Relaxed surfaces of B10Zr4Tb2Mg2Na (P-3m1)

Miller indices refer to the conventional cell with roughly a = 3.2 Å, c = 29.8 Å. A slab's termination, or an adsorbate's site, needn't be the most stable one. Unless it was free, the lattice is the bulk crystal's, which may come from another functional.

A (01-13) slab (40 B, 8 Mg, 4 Na, 8 Tb and 16 Zr atoms), relaxed in r2SCAN+rVV10 with the first 29 atoms held:
76
Lattice="3.1944 0 0 -1.5972 30.9135 0 0 0 25.9808" pbc="T T F"
B 1.597 8.527 11.126
B 1.597 1.238 11.243
B 1.597 28.506 11.302
Zr 0 3.18 11.659
Mg 1.597 19.887 11.79
Tb 0 23.03 11.871
B 0 8.772 12.015
B 1.597 5.131 12.073
B 1.597 25.112 12.248
B 0 28.753 12.19
Tb 1.597 10.855 12.392
Mg 0 13.998 12.473
Zr 1.597 30.705 12.604
B 1.597 1.733 13.02
B 0 5.379 12.961
B 0 25.357 13.137
Zr 1.597 7.329 13.375
Na 0 17.314 13.464
Zr 1.597 27.298 13.553
B 0 9.27 13.791
B 0 1.981 13.908
B 0 29.248 13.967
Zr 1.597 3.922 14.324
Mg 0 20.629 14.454
Tb 1.597 23.772 14.536
B 0 5.874 14.738
B 1.597 9.515 14.68
B 0 25.855 14.913
B 1.597 29.496 14.855
Na 0 15.142 7.63
B 0 24.135 7.907
B 1.597 0.404 8.023
Zr 1.597 5.862 8.142
Zr 1.597 25.921 8.206
B 0 0.536 8.513
B 0 7.556 8.604
Tb 1.597 22.446 8.672
B 0 27.677 8.792
Zr 1.597 2.507 9.038
Mg 0 19.276 9.173
B 1.597 7.908 9.359
B 0 4.414 9.46
Tb 0 9.955 9.536
B 1.597 27.986 9.527
B 0 24.441 9.6
Mg 1.597 13.104 9.88
Zr 0 29.924 9.923
B 1.597 4.663 10.304
B 0 0.992 10.357
Na 1.597 16.48 10.495
B 1.597 24.637 10.458
Zr 0 6.554 10.783
Zr 0 26.55 10.944
Mg 1.597 14.788 15.088
Zr 1.597 0.542 15.2
Tb 0 11.674 15.167
B 1.597 6.099 15.627
B 0 2.429 15.674
B 1.597 26.121 15.755
Zr 0 8.071 16.053
Zr 0 28.108 16.265
B 1.597 9.997 16.421
B 1.597 2.671 16.523
Na 1.597 17.979 16.698
B 1.597 30.044 16.661
Zr 0 4.575 16.94
Mg 1.597 21.59 17.032
B 0 10.218 17.177
B 1.597 26.627 17.387
B 0 30.412 17.381
B 1.597 6.54 17.477
Tb 0 24.83 17.529
Mg 0 14.11 17.677
Zr 0 1.212 17.833
B 0 6.675 17.963
Tb 1.597 11.262 18.636

A (10-13) slab (40 B, 8 Mg, 4 Na, 8 Tb and 16 Zr atoms), relaxed in r2SCAN+rVV10 with the first 34 atoms held:
76
Lattice="3.1944 0 0 1.5972 30.9135 0 0 0 28.0768" pbc="T T F"
Tb 1.597 7.884 11.871
B 1.597 22.139 12.014
B 3.194 25.782 12.073
B 1.597 2.16 12.19
B 3.194 5.804 12.249
Tb 3.194 20.059 12.392
Zr 3.194 0.209 12.604
B 1.597 25.535 12.961
B 3.194 29.18 13.02
B 1.597 5.553 13.136
Mg 3.194 16.668 13.362
Zr 3.194 23.585 13.375
Na 1.597 13.6 13.464
Zr 3.194 3.615 13.553
Mg 3.194 10.532 13.566
B 1.597 21.646 13.792
B 1.597 28.933 13.908
B 1.597 1.665 13.967
Zr 3.194 26.991 14.324
Tb 3.194 7.141 14.536
B 3.194 21.396 14.679
B 1.597 25.04 14.738
B 3.194 1.418 14.855
B 1.597 5.061 14.913
Tb 1.597 19.316 15.057
Zr 3.194 30.38 15.269
B 3.194 24.792 15.626
B 1.597 28.438 15.685
B 3.194 4.811 15.801
Mg 1.597 15.925 16.027
Zr 1.597 22.842 16.04
Na 3.194 12.857 16.129
Zr 1.597 2.873 16.218
Mg 1.597 9.789 16.231
B 3.194 30.518 8.055
B 1.597 30.396 8.525
Tb 3.194 8.034 8.673
Zr 3.194 28.358 9.033
B 1.597 26.579 9.561
B 1.597 6.53 9.762
Zr 1.597 0.941 9.996
Na 3.194 14.104 10.266
B 3.194 26.247 10.275
B 1.597 29.896 10.352
B 3.194 6.256 10.497
Mg 1.597 10.902 10.567
Zr 1.597 24.284 10.723
Mg 1.597 17.22 10.803
Zr 1.597 4.349 10.935
B 3.194 29.66 11.233
B 3.194 2.403 11.339
B 3.194 22.512 11.264
Zr 1.597 27.733 11.708
B 3.194 20.939 16.489
B 3.194 28.173 16.53
B 3.194 0.917 16.652
Zr 1.597 26.212 16.953
Tb 1.597 6.288 17.39
B 1.597 20.683 17.367
B 3.194 24.311 17.431
B 1.597 0.664 17.527
B 3.194 4.244 17.598
Tb 3.194 18.571 17.803
Zr 1.597 29.623 17.883
B 1.597 23.981 18.17
B 1.597 3.903 18.345
Zr 3.194 22.201 18.705
Mg 3.194 9.173 18.785
Zr 3.194 2.163 18.878
Mg 3.194 15.53 19.059
B 1.597 20.243 19.129
Na 1.597 12.313 19.314
B 1.597 0.13 19.366
B 0 0.002 19.843
B 3.194 19.977 19.869
Tb 1.597 18.511 20.992

A (10-12) slab (40 B, 8 Mg, 4 Na, 8 Tb and 16 Zr atoms), relaxed in r2SCAN+rVV10 with the first 36 atoms held:
76
Lattice="3.1944 0 0 0 30.2882 0 0 0 28.4552" pbc="T T F"
Tb 1.597 7.289 11.784
Zr 0 23.061 11.9
B 1.597 28.435 11.961
B 0 5.25 12.343
Mg 0 16.17 12.496
B 1.597 21.167 12.486
Zr 0 26.537 12.546
B 1.597 1.615 12.605
Na 1.597 13.123 12.868
B 1.597 24.63 13.13
B 1.597 5.079 13.249
Mg 0 10.075 13.239
Zr 0 29.996 13.189
B 0 20.995 13.392
Zr 0 3.185 13.835
B 1.597 28.098 13.774
Tb 1.597 18.957 13.952
B 0 24.462 14.037
B 1.597 1.278 14.419
Tb 0 6.783 14.504
Zr 1.597 22.555 14.62
B 0 27.93 14.681
B 1.597 4.745 15.063
Mg 1.597 15.665 15.216
B 0 20.661 15.206
B 0 1.11 15.325
Zr 1.597 26.032 15.266
Na 0 12.617 15.588
B 0 24.125 15.85
Zr 1.597 29.491 15.909
B 0 4.573 15.969
Mg 1.597 9.57 15.959
B 1.597 20.49 16.112
B 0 27.593 16.494
Zr 1.597 2.679 16.555
Tb 0 18.451 16.671
B 1.597 25.541 8.012
B 0 25.419 8.505
Tb 0 7.163 8.588
B 1.597 29.094 8.7
Zr 1.597 23.456 9.19
B 0 29.021 9.206
Na 0 13.367 9.644
B 1.597 5.758 9.801
Zr 1.597 27.042 9.825
Mg 1.597 16.546 9.894
B 0 21.818 9.891
Mg 1.597 10.189 10.227
B 0 25.105 10.388
Zr 1.597 0.257 10.537
B 0 5.547 10.558
B 1.597 21.556 10.676
Tb 0 19.535 11.045
B 0 28.63 11.063
Zr 1.597 3.689 11.163
B 1.597 24.936 11.285
B 0 1.791 11.747
B 1.597 23.978 16.727
B 0 0.771 17.16
Zr 0 22.06 17.302
Tb 1.597 6.184 17.427
B 1.597 27.392 17.366
B 0 4.166 17.805
B 1.597 20.195 17.895
Zr 0 25.524 17.879
B 1.597 0.593 18.054
Mg 0 15.553 18.233
B 1.597 3.893 18.582
Mg 0 9.183 18.558
Zr 0 28.965 18.582
B 0 19.986 18.653
Na 1.597 12.371 18.808
Zr 0 2.212 19.266
B 1.597 0.225 19.924
Tb 1.597 18.584 19.869
B 0 0.138 20.42

A (10-15) slab (50 B, 10 Mg, 5 Na, 10 Tb and 20 Zr atoms), relaxed in r2SCAN+rVV10 with the first 51 atoms held:
95
Lattice="3.1944 0 0 1.5972 32.8344 0 0 0 30.4155" pbc="T T F"
B 3.194 0.091 12.094
Zr 3.194 30.933 12.185
Mg 3.194 9.294 12.302
B 1.597 28.95 12.281
B 1.597 3.678 12.743
Tb 3.194 5.791 12.708
Na 1.597 12.338 12.699
Tb 3.194 18.885 12.69
B 1.597 20.999 12.655
Mg 3.194 15.382 13.096
B 3.194 28.561 13.117
Zr 1.597 26.577 13.212
B 3.194 24.585 13.303
B 3.194 3.286 13.578
Zr 1.597 1.306 13.675
B 1.597 32.149 13.767
B 1.597 24.196 14.14
Zr 3.194 22.205 14.232
B 1.597 20.225 14.329
B 3.194 31.76 14.603
Zr 1.597 29.768 14.694
Mg 1.597 8.129 14.811
B 3.194 27.784 14.79
Tb 1.597 4.626 15.217
Na 3.194 11.173 15.208
Tb 1.597 17.72 15.199
B 3.194 19.833 15.164
B 3.194 2.512 15.252
Mg 1.597 14.217 15.605
B 1.597 27.396 15.626
Zr 3.194 25.412 15.721
B 1.597 23.419 15.812
B 1.597 2.121 16.087
Zr 3.194 0.141 16.184
B 3.194 30.983 16.276
B 3.194 23.031 16.649
Zr 1.597 21.039 16.741
B 3.194 19.059 16.838
B 1.597 30.595 17.112
Zr 3.194 28.602 17.203
Mg 3.194 6.963 17.32
B 1.597 26.619 17.299
Tb 3.194 3.46 17.726
Na 1.597 10.007 17.717
Tb 3.194 16.554 17.708
B 1.597 18.668 17.673
B 1.597 1.347 17.761
Mg 3.194 13.051 18.114
B 3.194 26.23 18.135
Zr 1.597 24.247 18.23
B 3.194 22.254 18.321
Tb 3.194 7.554 7.017
B 1.597 5.914 7.872
B 3.194 5.53 8.555
Zr 1.597 3.535 8.664
B 3.194 1.711 8.913
Mg 1.597 10.166 9.4
B 1.597 1.244 9.565
Na 3.194 13.382 9.628
Zr 1.597 32.069 9.678
B 3.194 30.216 9.899
Tb 1.597 6.971 10.134
B 3.194 4.809 10.224
B 1.597 29.74 10.561
Mg 1.597 16.373 10.659
Zr 3.194 27.724 10.699
B 1.597 25.862 10.917
B 1.597 4.42 11.046
Zr 3.194 2.459 11.224
B 1.597 0.461 11.251
B 3.194 25.381 11.577
Zr 1.597 23.344 11.722
B 3.194 21.499 11.965
B 3.194 0.847 18.451
Zr 3.194 31.836 18.694
B 1.597 29.798 18.839
Zr 3.194 19.887 19.191
B 1.597 21.885 19.164
B 1.597 17.925 19.37
B 3.194 29.318 19.499
Zr 1.597 27.456 19.717
Mg 1.597 5.973 19.757
B 3.194 25.44 19.854
B 3.194 17.536 20.192
Tb 1.597 15.374 20.282
B 1.597 24.964 20.516
Zr 3.194 23.111 20.737
Na 3.194 8.964 20.788
B 1.597 21.101 20.851
Mg 1.597 12.179 21.015
B 3.194 20.634 21.502
Zr 1.597 18.81 21.751
B 3.194 16.816 21.86
B 1.597 16.431 22.544
Tb 3.194 14.792 23.399

A (10-14) slab (40 B, 8 Mg, 4 Na, 8 Tb and 16 Zr atoms), relaxed in r2SCAN+rVV10 with the first 38 atoms held:
76
Lattice="3.1944 0 0 0 31.7682 0 0 0 27.2935" pbc="T T F"
B 1.597 5.003 11.348
B 0 29.198 11.486
Zr 0 3.036 11.601
B 1.597 21.623 11.622
Zr 1.597 27.229 11.737
Tb 0 19.519 11.824
B 1.597 1.058 11.85
B 0 25.249 11.986
Mg 0 9.927 12.195
Na 1.597 12.993 12.35
Mg 0 16.059 12.506
B 0 0.737 12.715
Tb 0 6.467 12.876
B 1.597 24.928 12.85
Zr 1.597 30.526 12.963
B 1.597 4.363 13.078
Zr 0 22.95 13.099
B 0 28.556 13.215
B 1.597 20.984 13.352
B 0 4.039 13.942
B 1.597 28.235 14.079
Zr 1.597 2.073 14.195
B 0 20.66 14.215
Zr 0 26.265 14.331
B 0 0.094 14.443
Tb 1.597 18.555 14.417
B 1.597 24.286 14.579
Mg 1.597 8.963 14.788
Na 0 12.029 14.943
Mg 1.597 15.096 15.099
B 1.597 31.542 15.308
B 0 23.965 15.443
Tb 1.597 5.504 15.47
Zr 0 29.562 15.556
B 0 3.399 15.671
Zr 1.597 21.986 15.692
B 1.597 27.592 15.808
B 0 20.02 15.945
Tb 0 7.795 7.046
B 1.597 6.24 8.044
B 0 30.267 8.349
B 0 5.915 8.76
B 1.597 30.102 8.807
Zr 1.597 3.927 9.014
Mg 1.597 10.576 9.201
Na 0 13.782 9.208
Zr 0 28.022 9.153
B 0 2.124 9.376
B 1.597 26.229 9.535
Mg 1.597 16.83 10.004
B 1.597 1.733 10.1
Tb 1.597 7.456 10.224
B 0 25.845 10.233
Zr 0 31.532 10.349
B 0 5.316 10.479
Zr 1.597 23.854 10.514
B 1.597 29.501 10.611
B 0 22.055 10.907
B 1.597 2.955 16.392
B 0 27.279 16.647
Zr 0 1.138 16.78
B 1.597 19.713 16.817
Zr 1.597 25.282 16.895
Tb 0 17.574 17.082
B 1.597 30.898 17.093
B 0 23.335 17.203
Mg 0 8.194 17.29
B 0 30.486 17.786
B 1.597 22.941 17.914
Na 1.597 11.245 18.089
Mg 0 14.452 18.095
Zr 1.597 28.684 18.071
Zr 0 21.114 18.281
B 1.597 19.13 18.537
B 0 18.806 19.254
Tb 1.597 17.254 20.256

A (10-16) slab (50 B, 10 Mg, 5 Na, 10 Tb and 20 Zr atoms), relaxed in r2SCAN+rVV10 with the first 31 atoms held:
95
Lattice="3.1944 0 0 0 34.0923 0 0 0 26.8698" pbc="T T F"
Tb 1.597 14.148 11.491
Mg 1.597 10.624 11.639
B 0 16.258 11.612
B 0 24.215 11.824
Zr 1.597 26.2 11.875
B 0 28.194 11.931
B 1.597 19.787 12.523
Zr 0 21.78 12.579
B 1.597 23.766 12.629
Mg 0 3.264 12.815
B 1.597 31.723 12.842
Tb 0 33.833 12.962
B 0 15.363 13.224
Zr 1.597 17.345 13.273
B 0 19.338 13.328
Na 1.597 6.271 13.435
B 0 27.296 13.541
Zr 1.597 29.289 13.597
B 0 31.271 13.646
Tb 0 12.801 13.908
B 1.597 14.911 14.028
Mg 0 9.277 14.055
B 1.597 22.868 14.24
Zr 0 24.853 14.291
B 1.597 26.847 14.347
B 0 18.44 14.939
Zr 1.597 20.434 14.995
B 0 22.419 15.046
Mg 1.597 1.917 15.231
B 0 30.376 15.258
Tb 1.597 32.486 15.379
Tb 0 2.039 7.445
Mg 0 5.631 7.701
Zr 0 24.519 7.753
Na 1.597 9.103 7.89
B 1.597 22.589 7.869
B 1.597 26.284 7.934
B 1.597 0.309 8.169
Zr 1.597 20.073 8.45
B 0 22.085 8.467
B 0 18.253 8.581
Zr 1.597 31.934 8.771
B 0 33.943 8.808
B 0 30.113 8.883
Tb 0 15.69 8.976
B 1.597 17.733 9.228
Mg 0 12.067 9.27
Zr 0 27.545 9.348
B 1.597 25.53 9.472
B 1.597 29.579 9.497
Mg 1.597 4.393 10.125
B 0 21.141 10.105
Zr 1.597 23.126 10.219
B 0 25.096 10.24
B 0 33.067 10.42
Tb 1.597 1.134 10.517
Na 0 7.591 10.634
B 1.597 16.722 10.805
Zr 0 18.712 10.924
B 1.597 20.686 10.896
B 1.597 28.633 11.106
Zr 0 30.628 11.243
B 1.597 32.601 11.206
Zr 0 16.006 15.627
B 1.597 14.033 15.664
B 1.597 18.001 15.763
Zr 0 27.922 15.946
B 1.597 25.947 15.973
B 1.597 29.912 16.065
Na 0 4.95 16.236
Tb 1.597 11.407 16.353
B 0 13.567 16.45
B 0 21.537 16.63
Mg 1.597 8.149 16.745
Zr 1.597 23.508 16.651
B 0 25.492 16.764
B 1.597 17.054 17.372
B 1.597 21.103 17.398
Zr 0 19.089 17.522
Mg 0 0.474 17.6
B 1.597 28.901 17.642
Tb 0 30.944 17.894
B 0 16.52 17.987
B 0 12.69 18.062
Zr 1.597 14.699 18.099
B 0 28.38 18.289
B 0 24.548 18.403
Zr 1.597 26.561 18.42
B 1.597 12.232 18.701
B 1.597 20.349 18.936
Na 1.597 3.439 18.98
B 1.597 24.045 19
Zr 0 22.115 19.117
Mg 0 6.91 19.169
Tb 0 10.502 19.425

A (10-11) slab (40 B, 8 Mg, 4 Na, 8 Tb and 16 Zr atoms), relaxed in r2SCAN+rVV10 with the first 31 atoms held:
76
Lattice="3.1944 0 0 1.5972 29.9068 0 0 0 27.9693" pbc="T T F"
Tb 3.194 20.222 11.779
Mg 1.597 11.313 11.877
B 3.194 2.83 12.015
Zr 3.194 23.867 12.118
B 3.194 6.338 12.341
Zr 3.194 27.388 12.445
Zr 1.597 0.984 12.77
B 1.597 22.034 12.873
Zr 1.597 4.505 13.097
B 1.597 25.541 13.199
Mg 3.194 17.059 13.337
Tb 1.597 8.149 13.436
B 1.597 29.054 13.526
B 3.194 21.945 13.791
B 3.194 2.659 13.852
Na 1.597 14.058 13.985
B 3.194 25.456 14.117
B 3.194 6.17 14.178
B 3.194 28.968 14.444
Tb 1.597 19.966 14.534
Mg 3.194 11.057 14.632
B 1.597 2.574 14.77
Zr 1.597 23.611 14.872
B 1.597 6.082 15.096
Zr 1.597 27.132 15.199
Zr 3.194 0.728 15.525
B 3.194 21.778 15.628
Zr 3.194 4.249 15.852
B 3.194 25.285 15.954
Mg 1.597 16.803 16.092
Tb 3.194 7.893 16.19
B 1.597 25.942 8.033
B 1.597 29.571 8.375
B 3.194 25.87 8.529
B 3.194 29.547 8.886
B 3.194 6.568 9.008
Zr 1.597 23.969 9.398
B 1.597 6.514 9.499
Zr 1.597 27.628 9.687
Zr 3.194 1.272 10.077
B 3.194 22.38 10.26
Zr 3.194 4.711 10.404
B 3.194 25.743 10.427
Tb 3.194 8.43 10.548
Na 3.194 14.153 10.702
Mg 1.597 17.235 10.703
B 3.194 29.33 10.771
B 1.597 22.209 11.052
B 1.597 2.902 11.15
B 1.597 25.673 11.337
B 1.597 6.441 11.425
B 1.597 29.243 11.677
B 3.194 28.777 16.279
B 1.597 21.686 16.544
B 1.597 2.391 16.616
B 1.597 25.219 16.841
B 1.597 5.918 16.941
Na 3.194 13.827 17.182
B 1.597 28.677 17.163
Mg 1.597 10.716 17.354
Tb 3.194 19.689 17.367
B 3.194 2.298 17.522
Zr 3.194 23.364 17.591
B 3.194 5.831 17.8
Zr 3.194 26.861 17.848
Zr 1.597 0.443 18.231
B 1.597 21.567 18.351
Zr 1.597 3.978 18.551
B 3.194 21.451 19.139
Tb 1.597 7.384 19.18
Mg 3.194 16.901 19.174
B 3.194 2.121 19.403
B 1.597 2.075 19.905
Mg 3.194 10.35 19.98
Na 1.597 13.651 20.282
Tb 1.597 20.2 20.499

A (10-12) slab (40 B, 8 Mg, 4 Na, 8 Tb and 16 Zr atoms), relaxed in r2SCAN+rVV10 with the first 30 atoms held:
76
Lattice="3.1944 0 0 0 30.2882 0 0 0 25.8775" pbc="T T F"
B 0 6.261 11.054
Mg 0 17.181 11.207
B 1.597 22.177 11.198
B 1.597 2.626 11.317
Zr 0 27.548 11.258
Na 1.597 14.133 11.579
B 1.597 25.641 11.841
Zr 0 0.719 11.9
B 1.597 6.089 11.96
Mg 0 11.086 11.951
B 0 22.006 12.104
Zr 0 4.195 12.546
B 1.597 29.109 12.485
Tb 1.597 19.967 12.663
B 0 25.472 12.748
B 1.597 2.289 13.13
Tb 0 7.794 13.215
Zr 1.597 23.566 13.331
B 0 28.941 13.392
B 1.597 5.755 13.774
Mg 1.597 16.675 13.927
B 0 21.672 13.917
B 0 2.121 14.037
Zr 1.597 27.043 13.977
Na 0 13.628 14.299
Zr 1.597 0.213 14.62
B 0 25.135 14.561
B 0 5.584 14.68
Mg 1.597 10.581 14.67
B 1.597 21.501 14.824
Tb 0 8.265 7.314
Zr 1.597 24.583 7.986
B 1.597 3.237 8.062
B 0 29.791 8.14
Na 0 14.458 8.365
B 0 3.116 8.53
B 1.597 6.858 8.518
Zr 1.597 28.097 8.525
Mg 1.597 17.636 8.61
B 0 22.946 8.605
Mg 1.597 11.274 8.942
Zr 1.597 1.074 9.101
B 0 26.161 9.164
B 0 6.645 9.274
B 1.597 22.649 9.388
Tb 0 20.615 9.719
Zr 1.597 4.761 9.847
B 0 29.568 9.846
B 1.597 25.985 10.024
B 0 2.77 10.389
Tb 1.597 8.383 10.496
Zr 0 24.123 10.681
B 1.597 29.413 10.713
Zr 1.597 3.638 15.196
B 0 28.637 15.165
Tb 0 19.378 15.381
B 1.597 24.991 15.488
B 0 1.777 15.854
Zr 0 23.001 16.031
B 1.597 28.482 16.032
Tb 1.597 7.146 16.159
B 0 5.112 16.49
B 1.597 21.117 16.604
B 1.597 1.601 16.713
Zr 0 26.687 16.777
Mg 0 16.487 16.936
B 1.597 4.815 17.273
Mg 0 10.126 17.267
B 1.597 24.645 17.348
B 0 20.903 17.36
Zr 0 29.953 17.352
Na 1.597 13.303 17.512
B 1.597 28.259 17.737
B 0 24.524 17.815
Zr 0 3.178 17.891
Tb 1.597 19.497 18.563

A (10-10) slab (40 B, 8 Mg, 4 Na, 8 Tb and 16 Zr atoms), relaxed in r2SCAN+rVV10 with the first 38 atoms held:
76
Lattice="3.1944 0 0 0 29.7786 0 0 0 27.368" pbc="T T F"
B 1.597 0 11.379
B 1.597 3.528 11.379
B 1.597 7.05 11.379
Mg 1.597 17.817 11.379
B 1.597 22.725 11.379
B 1.597 26.251 11.379
Zr 0 1.759 12.301
Zr 0 5.295 12.301
Tb 0 8.955 12.301
Na 0 14.889 12.301
Tb 0 20.823 12.301
Zr 0 24.483 12.301
Zr 0 28.02 12.301
B 1.597 0 13.223
B 1.597 3.527 13.223
B 1.597 7.053 13.223
Mg 1.597 11.961 13.223
B 1.597 22.728 13.223
B 1.597 26.251 13.223
B 0 0 14.145
B 0 3.528 14.145
B 0 7.05 14.145
Mg 0 17.817 14.145
B 0 22.725 14.145
B 0 26.251 14.145
Zr 1.597 1.759 15.067
Zr 1.597 5.295 15.067
Tb 1.597 8.955 15.067
Na 1.597 14.889 15.067
Tb 1.597 20.823 15.067
Zr 1.597 24.483 15.067
Zr 1.597 28.02 15.067
B 0 0 15.989
B 0 3.527 15.989
B 0 7.053 15.989
Mg 0 11.961 15.989
B 0 22.728 15.989
B 0 26.251 15.989
B 1.597 0.048 8.046
B 1.597 6.966 8.037
B 1.597 26.213 8.044
B 0 6.959 8.533
B 0 0.074 8.561
B 0 26.191 8.556
Mg 0 18.112 8.745
Na 1.597 14.895 9.104
Tb 1.597 21.075 9.269
Tb 1.597 8.961 9.397
Zr 1.597 28.021 9.539
Zr 1.597 1.799 9.6
Zr 1.597 5.25 9.6
Zr 1.597 24.47 9.603
B 0 0.021 10.464
B 0 3.52 10.511
B 0 7.068 10.457
Mg 0 11.937 10.475
B 0 22.718 10.518
B 0 26.236 10.462
B 1.597 3.51 16.906
B 1.597 7.048 16.854
Mg 1.597 17.848 16.9
B 1.597 22.722 16.913
B 1.597 26.294 16.872
B 1.597 29.754 16.878
Zr 0 28.02 17.724
Zr 0 1.736 17.787
Zr 0 5.272 17.778
Zr 0 24.548 17.78
Tb 0 20.829 17.98
Tb 0 8.688 18.109
Na 0 14.873 18.261
Mg 1.597 11.649 18.617
B 1.597 3.51 18.798
B 1.597 22.831 18.833
B 0 3.515 19.304
B 0 22.825 19.333

A (10-11) slab (40 B, 8 Mg, 4 Na, 8 Tb and 16 Zr atoms), relaxed in r2SCAN+rVV10 with the first 30 atoms held:
76
Lattice="3.1944 0 0 1.5972 29.9068 0 0 0 26.073" pbc="T T F"
Mg 3.194 17.57 11.012
Tb 1.597 8.661 11.11
B 1.597 29.566 11.2
B 3.194 3.171 11.526
B 3.194 22.457 11.466
Na 1.597 14.57 11.659
B 3.194 25.968 11.792
B 3.194 6.682 11.853
B 3.194 29.48 12.118
Tb 1.597 20.478 12.208
Mg 3.194 11.569 12.307
B 1.597 3.086 12.445
Zr 1.597 24.122 12.547
B 1.597 6.593 12.77
Zr 1.597 27.644 12.874
Zr 3.194 1.24 13.199
B 3.194 22.29 13.303
Zr 3.194 4.761 13.526
B 3.194 25.797 13.628
Mg 1.597 17.315 13.766
Tb 3.194 8.405 13.865
B 3.194 29.31 13.955
B 1.597 22.201 14.22
B 1.597 2.915 14.281
Na 3.194 14.314 14.414
B 1.597 25.712 14.547
B 1.597 6.426 14.607
B 1.597 29.224 14.873
Tb 3.194 20.222 14.963
Mg 1.597 11.313 15.061
Zr 3.194 1.735 7.799
Zr 3.194 5.205 8.111
Tb 3.194 8.623 8.083
B 3.194 22.751 8.147
Na 3.194 14.478 8.392
Mg 1.597 17.595 8.377
B 3.194 26.293 8.475
B 1.597 0.102 8.556
B 1.597 22.698 8.643
B 1.597 3.414 8.821
B 1.597 26.276 8.988
B 1.597 6.872 9.145
Tb 3.194 20.638 9.328
B 1.597 29.81 9.339
Mg 1.597 11.502 9.428
B 3.194 3.328 9.705
Zr 3.194 24.368 9.815
B 3.194 6.809 10.012
Zr 3.194 27.984 10.109
Zr 1.597 1.534 10.508
B 1.597 22.488 10.548
Zr 1.597 4.996 10.795
B 1.597 26.083 10.881
B 3.194 2.8 15.192
Zr 3.194 23.887 15.278
B 3.194 6.395 15.525
Zr 3.194 27.349 15.565
Zr 1.597 0.899 15.964
B 1.597 22.075 16.061
Zr 1.597 4.515 16.258
B 1.597 25.555 16.368
Mg 3.194 17.382 16.645
Tb 1.597 8.245 16.745
B 1.597 28.98 16.734
B 3.194 22.011 16.928
B 3.194 2.607 17.085
B 3.194 25.469 17.252
B 3.194 6.185 17.43
B 3.194 28.782 17.517
B 1.597 2.59 17.598
Mg 3.194 11.288 17.696
Na 1.597 14.405 17.681
B 1.597 6.132 17.926
Tb 1.597 20.26 17.99
Zr 1.597 23.679 17.962
Zr 1.597 27.148 18.274
